Relaxed crystal structures

AgInW2O8 (P2/c), relaxed in r2SCAN+rVV10:
{"group": "P2/c", "cell": {"a": 10.226, "b": 5.801, "c": 5.028, "beta": 90.99}, "sites": [["Ag", "2e", 0, 0.1873, 0.25], ["In", "2f", 0.5, 0.1871, 0.25], ["W", "4g", 0.2587, 0.3217, 0.7546], ["O", "4g", 0.1465, 0.1289, 0.617], ["O", "4g", 0.1697, 0.4047, 0.0624], ["O", "4g", 0.3688, 0.3978, 0.4521], ["O", "4g", 0.3845, 0.1215, 0.8963]]}

SrWO4 (I41/a), relaxed in r2SCAN+rVV10:
{"group": "I4_1/a", "origin": 2, "cell": {"a": 5.406, "c": 11.853}, "sites": [["Sr", "4a", 0, 0.25, 0.125], ["W", "4b", 0, 0.25, 0.625], ["O", "16f", 0.1434, 0.0148, 0.7084]]}

LiDyW2O8 (P2/c), relaxed in r2SCAN+rVV10:
{"group": "P2/c", "cell": {"a": 4.975, "b": 5.768, "c": 10.801, "beta": 112.9}, "sites": [["Li", "2e", 0, 0.2606, 0.25], ["Dy", "2f", 0.5, 0.7016, 0.25], ["W", "4g", 0.2655, 0.1833, 0.0179], ["O", "4g", 0.1418, 0.1097, 0.5945], ["O", "4g", 0.2246, 0.3745, 0.1383], ["O", "4g", 0.2901, 0.378, 0.894], ["O", "4g", 0.3573, 0.0801, 0.3843]]}

CsDyW2O8 (C2/c), relaxed in r2SCAN+rVV10:
{"group": "C2/c", "cell": {"a": 10.676, "b": 10.541, "c": 7.539, "beta": 130.15}, "sites": [["Cs", "4e", 0, 0.1966, 0.25], ["Dy", "4e", 0, 0.7727, 0.25], ["W", "8f", 0.1937, 0.4962, 0.7262], ["O", "8f", 0.0229, 0.3924, 0.9686], ["O", "8f", 0.1316, 0.0793, 0.7007], ["O", "8f", 0.1856, 0.4332, 0.434], ["O", "8f", 0.2252, 0.1581, 0.1305]]}

CsDyW2O8 (Pccm), relaxed in r2SCAN+rVV10:
{"group": "Pccm", "cell": {"a": 9.529, "b": 5.05, "c": 7.882}, "sites": [["Cs", "2f", 0.5, 0, 0.25], ["Dy", "2e", 0, 0, 0.25], ["W", "4q", 0.1937, 0.5211, 0], ["O", "4q", 0.0613, 0.2522, 0], ["O", "4q", 0.3601, 0.3818, 0], ["O", "8r", 0.1875, 0.7399, 0.179]]}

CsDyW2O8 (P2/c), relaxed in r2SCAN+rVV10:
{"group": "P2/c", "cell": {"a": 5.062, "b": 9.721, "c": 7.74, "beta": 94.05}, "sites": [["Cs", "2e", 0, 0.4731, 0.25], ["Dy", "2e", 0, 0.0093, 0.25], ["W", "4g", 0.5017, 0.195, 0.9673], ["O", "4g", 0.2467, 0.0663, 1.0116], ["O", "4g", 0.3795, 0.3614, 0.9798], ["O", "4g", 0.7347, 0.1877, 0.1509], ["O", "4g", 0.7363, 0.179, 0.7946]]}

CsDyMo2O8 (Pccm), no spin, relaxed in r2SCAN+rVV10:
{"group": "Pccm", "cell": {"a": 5.024, "b": 9.48, "c": 7.909}, "sites": [["Cs", "2e", 0, 0, 0.25], ["Dy", "2g", 0, 0.5, 0.25], ["Mo", "4q", 0.478, 0.3049, 0], ["O", "4q", 0.2514, 0.5635, 0], ["O", "4q", 0.3832, 0.8607, 0], ["O", "8r", 0.26, 0.3117, 0.1771]]}
